Relaxed surfaces of BaLi2SnSe4 (Ama2)

Miller indices refer to the conventional cell with roughly a = 11.2 Å, b = 11.2 Å, c = 6.8 Å. A slab's termination, or an adsorbate's site, needn't be the most stable one. Unless it was free, the lattice is the bulk crystal's, which may come from another functional.

A (100) slab (4 Ba, 8 Li, 16 Se and 4 Sn atoms), relaxed in r2SCAN+rVV10:
32
Lattice="6.7412 0 0 0 11.1419 0 0 0 26.9619" pbc="T T F"
Se 5.238 2.647 8.436
Se 1.936 8.587 8.392
Ba 6.189 10.731 8.402
Li 2.873 2.565 9.256
Li 0.905 6.751 9.983
Sn 5.976 3.892 10.516
Se 5.056 6.246 10.476
Se 1.456 0.77 10.567
Se 1.745 4.374 10.59
Sn 2.546 9.615 10.586
Se 4.958 10.007 11.093
Li 2.589 2.35 12.114
Li 5.836 7.907 12.132
Se 1.53 8.296 12.492
Se 5.004 2.759 12.581
Ba 3.287 5.541 13.329
Ba 6.657 0.03 13.633
Se 1.634 2.812 14.381
Se 4.9 8.416 14.47
Li 5.96 3.22 14.848
Li 2.465 8.806 14.83
Se 1.587 6.706 15.868
Se 5.116 1.197 16.372
Sn 2.606 1.679 16.446
Se 4.826 4.801 16.395
Sn 5.916 7.098 16.376
Se 1.686 10.467 16.486
Li 4.275 9.962 16.979
Li 6.243 3.006 17.706
Se 1.868 2.924 18.526
Ba 2.818 5.982 18.56
Se 5.307 8.126 18.57

A (010) slab (4 Ba, 8 Li, 16 Se and 4 Sn atoms), relaxed in r2SCAN+rVV10 with the first 12 atoms held:
32
Lattice="6.7412 0 0 0 11.1619 0 0 0 26.3024" pbc="T T F"
Se 1.614 8.371 11.614
Ba 6.645 0 12.223
Ba 6.645 5.581 12.223
Se 1.614 2.79 12.831
Se 5.225 8.371 13.471
Sn 2.754 8.371 13.871
Li 2.743 1.403 14.534
Li 2.743 4.178 14.534
Se 5.091 0.801 15.016
Se 5.091 4.78 15.016
Se 1.721 6.382 15
Se 1.721 10.361 15
Se 1.642 8.371 7.725
Li 6.047 1.256 8.9
Li 6.047 4.324 8.9
Sn 6.32 8.371 8.988
Se 1.65 0.808 9.332
Se 1.65 4.773 9.332
Se 4.957 6.397 9.491
Se 4.957 10.346 9.491
Li 2.604 6.98 9.642
Li 2.604 9.763 9.642
Sn 2.62 2.79 10.491
Se 5.148 2.79 10.688
Li 6.035 7.052 15.625
Li 6.035 9.691 15.625
Sn 6.072 2.79 16.279
Se 1.843 2.79 16.61
Se 4.989 8.371 17.523
Ba 3.463 5.594 17.666
Ba 3.463 11.149 17.666
Se 5.032 2.79 18.572

A (011) slab (4 Ba, 8 Li, 16 Se and 4 Sn atoms), relaxed in r2SCAN+rVV10 with the first 11 atoms held:
32
Lattice="6.5112 0 0 0 11.1619 0 0 0 26.0432" pbc="T T F"
Se 2.004 6.382 11.461
Se 2.004 10.361 11.461
Sn 3.505 8.371 11.761
Li 2.932 1.403 12.095
Li 2.932 4.178 12.095
Se 0.751 2.79 12.376
Se 5.126 8.371 13.668
Ba 0.418 0 14.237
Ba 0.418 5.581 14.237
Se 3.735 0.801 14.354
Se 3.735 4.78 14.354
Se 1.801 8.371 7.853
Se 0.265 0.807 8.436
Se 0.265 4.774 8.436
Ba 3.488 5.718 8.506
Ba 3.488 11.025 8.506
Li 0.525 6.995 9.528
Li 0.525 9.748 9.528
Se 4.986 8.371 9.705
Sn 6.355 2.79 9.944
Se 3.798 2.79 10.16
Li 3.898 6.937 15.518
Se 1.865 8.371 15.475
Li 3.898 9.806 15.518
Sn 3.351 2.79 15.894
Se 0.802 2.79 16.106
Sn 0.227 8.371 17.38
Se 5.337 6.346 17.486
Se 5.337 10.397 17.486
Li 6.249 1.414 17.863
Li 6.249 4.167 17.863
Se 4.188 2.79 18.248

A (010) slab (4 Ba, 8 Li, 16 Se and 4 Sn atoms), relaxed in r2SCAN+rVV10 with the first 14 atoms held:
32
Lattice="6.7412 0 0 0 11.1619 0 0 0 26.5419" pbc="T T F"
Se 1.614 8.371 11.214
Ba 6.645 0 11.823
Ba 6.645 5.581 11.823
Se 1.614 2.79 12.431
Se 5.225 8.371 13.071
Sn 2.754 8.371 13.471
Li 2.743 1.403 14.134
Li 2.743 4.178 14.134
Se 5.091 0.801 14.616
Se 5.091 4.78 14.616
Se 1.721 6.382 14.6
Se 1.721 10.361 14.6
Li 6.114 6.983 15.083
Li 6.114 9.759 15.083
Sn 0.017 8.371 8.509
Li 6.035 1.226 8.572
Li 6.035 4.355 8.572
Se 1.674 0.788 8.963
Se 1.674 4.793 8.963
Se 5.119 6.513 9.028
Se 5.119 10.23 9.028
Li 2.822 6.858 9.564
Li 2.822 9.885 9.564
Sn 2.655 2.79 10.1
Se 5.173 2.79 10.343
Sn 6.084 2.79 15.884
Se 1.859 2.79 16.178
Ba 3.49 0.05 17.332
Ba 3.49 5.531 17.332
Se 5.616 8.371 17.27
Se 5.114 2.79 18.194
Se 3.623 8.371 18.607

A (100) slab (8 Ba, 16 Li, 32 Se and 8 Sn atoms), relaxed in r2SCAN+rVV10 with the first 38 atoms held:
64
Lattice="6.7412 0 0 0 11.1419 0 0 0 38.1239" pbc="T T F"
Se 5.091 2.794 12.68
Se 1.721 8.364 12.68
Ba 6.645 0 13.481
Ba 3.275 5.571 13.481
Se 1.721 2.777 14.282
Se 5.091 8.348 14.282
Li 6.114 3.26 14.883
Li 2.743 8.831 14.883
Se 5.225 1.248 16.271
Sn 2.754 1.648 16.271
Se 4.985 4.962 16.271
Se 1.854 6.819 16.271
Sn 6.125 7.219 16.271
Se 1.614 10.533 16.271
Li 6.114 3.26 17.659
Li 2.743 8.831 17.659
Se 1.721 2.777 18.261
Se 5.091 8.348 18.261
Ba 6.645 0 19.062
Ba 3.275 5.571 19.062
Se 5.091 2.794 19.863
Se 1.721 8.364 19.863
Li 2.743 2.311 20.464
Li 6.114 7.882 20.464
Se 1.614 0.609 21.852
Sn 6.125 3.923 21.852
Se 1.854 4.323 21.852
Se 4.985 6.18 21.852
Sn 2.754 9.494 21.852
Se 5.225 9.894 21.852
Li 2.743 2.311 23.24
Li 6.114 7.882 23.24
Se 5.091 2.794 23.842
Se 1.721 8.364 23.842
Ba 6.645 0 24.643
Ba 3.275 5.571 24.643
Se 1.721 2.777 25.444
Se 5.091 8.348 25.444
Ba 6.38 10.72 8.343
Se 2.008 8.467 8.441
Se 5.352 2.59 8.479
Li 2.975 2.545 9.242
Li 0.909 6.555 9.737
Se 1.632 0.69 10.54
Se 5.147 6.178 10.459
Sn 6.067 3.838 10.572
Se 1.842 4.331 10.617
Sn 2.674 9.501 10.623
Se 5.119 9.867 10.958
Li 2.732 2.327 12.068
Li 6.084 7.791 12.062
Li 6.103 3.244 26.056
Li 2.713 8.922 26.062
Se 1.749 6.846 27.166
Se 5.212 1.24 27.506
Sn 6.045 7.212 27.5
Sn 2.697 1.733 27.552
Se 5.002 4.881 27.584
Se 1.776 10.535 27.665
Li 4.279 10.158 28.387
Li 6.345 3.026 28.882
Se 1.982 2.981 29.645
Se 5.379 8.246 29.683
Ba 3.009 5.993 29.781
